Relaxed surfaces of PbZrS3 (Pnma)

Miller indices refer to the conventional cell with roughly a = 9.2 Å, b = 3.8 Å, c = 14.1 Å. A slab's termination, or an adsorbate's site, needn't be the most stable one. Unless it was free, the lattice is the bulk crystal's, which may come from another functional.

A (001) slab (4 Pb, 12 S and 4 Zr atoms), relaxed in r2SCAN:
20
Lattice="3.8012 0 0 0 9.239 0 0 0 28.0174" pbc="T T F"
S 2.851 6.583 7.486
Pb 0.95 4.858 8.384
S 0.95 0.153 8.965
Zr 2.851 7.785 9.654
S 2.851 3.05 10.403
S 0.95 6.3 10.654
Zr 0.95 1.491 11.183
S 2.851 9.138 11.938
Pb 2.851 4.359 13.004
S 0.95 2.479 13.521
S 0.95 7.099 14.497
Pb 2.851 8.978 15.013
S 2.851 4.518 16.08
Zr 0.95 6.111 16.835
S 0.95 1.681 17.363
S 2.851 7.67 17.614
Zr 2.851 3.166 18.364
S 0.95 4.772 19.052
Pb 0.95 0.238 19.633
S 2.851 1.963 20.531

A (101) slab (8 Pb, 24 S and 8 Zr atoms), relaxed in r2SCAN:
40
Lattice="3.8012 0 0 0 16.7975 0 0 0 32.7053" pbc="T T F"
Pb 0.95 16.395 7.725
S 2.851 1.157 8.722
S 0.95 6.784 9.874
S 0.95 14.987 9.995
Pb 0.95 4.017 10.384
Zr 2.851 16.481 10.917
S 2.851 9.619 11.543
Zr 2.851 7.092 11.554
S 0.95 1.248 11.737
S 2.851 4.55 12.175
S 0.95 12.359 13.035
S 2.851 15.526 13.225
Zr 0.95 9.901 13.298
S 0.95 7.258 13.357
Zr 0.95 0.299 14.175
Pb 2.851 12.736 14.942
S 2.851 1.784 14.956
S 2.851 9.934 15.053
Pb 0.95 4.831 15.154
S 0.95 15.632 16.216
S 2.851 6.247 16.49
Pb 2.851 0.251 17.551
S 0.95 3.297 17.749
S 0.95 11.945 17.653
Pb 0.95 9.143 17.764
Zr 2.851 4.783 18.53
S 2.851 14.621 19.349
Zr 2.851 11.978 19.407
S 0.95 6.353 19.48
S 2.851 9.52 19.671
S 0.95 0.531 20.53
S 2.851 3.834 20.968
S 0.95 12.26 21.163
Zr 0.95 14.787 21.152
Zr 0.95 5.398 21.789
Pb 2.851 1.064 22.322
S 2.851 6.893 22.711
S 2.851 15.095 22.831
S 0.95 3.924 23.983
Pb 2.851 5.484 24.98
